Relaxed crystal structures

TbGa3 (P63/mmc), relaxed in r2SCAN:
{"group": "P6_3/mmc", "cell": {"a": 6.285, "c": 4.478}, "sites": [["Tb", "2c", "1/3", "2/3", 0.25], ["Ga", "6h", 0.8551, 0.7102, 0.25]]}

TcBe3 (P63/mmc), relaxed in r2SCAN:
{"group": "P6_3/mmc", "cell": {"a": 4.758, "c": 3.888}, "sites": [["Tc", "2c", "1/3", "2/3", 0.25], ["Be", "6h", 0.8374, 0.6748, 0.25]]}

PuGa3 (P63/mmc), relaxed in r2SCAN:
{"group": "P6_3/mmc", "cell": {"a": 6.31, "c": 4.523}, "sites": [["Pu", "2c", "1/3", "2/3", 0.25], ["Ga", "6h", 0.8531, 0.7062, 0.25]]}

ThGa3 (P63/mmc), relaxed in r2SCAN:
{"group": "P6_3/mmc", "cell": {"a": 6.49, "c": 4.51}, "sites": [["Th", "2c", "1/3", "2/3", 0.25], ["Ga", "6h", 0.8596, 0.7192, 0.25]]}

PaGa3 (P63/mmc), relaxed in r2SCAN:
{"group": "P6_3/mmc", "cell": {"a": 6.261, "c": 4.475}, "sites": [["Pa", "2c", "1/3", "2/3", 0.25], ["Ga", "6h", 0.8532, 0.7064, 0.25]]}

Lu4Ga12H (C2/m), no spin, relaxed in r2SCAN:
{"group": "C2/m", "cell": {"a": 10.612, "b": 6.168, "c": 8.997, "beta": 90.67}, "sites": [["Lu", "4i", 0.1645, 0, 0.1224], ["Lu", "4i", 0.1672, 0, 0.6248], ["Ga", "4i", 0.348, 0, 0.3799], ["Ga", "4i", 0.3542, 0, 0.8772], ["Ga", "8j", 0.0742, 0.2753, 0.3737], ["Ga", "8j", 0.079, 0.2815, 0.8692], ["H", "2a", 0, 0, 0]]}

LuGa3 (P63/mmc), relaxed in BEEF-vdW:
{"group": "P6_3/mmc", "cell": {"a": 6.234, "c": 4.552}, "sites": [["Lu", "2c", "1/3", "2/3", 0.25], ["Ga", "6h", 0.8473, 0.6946, 0.25]]}
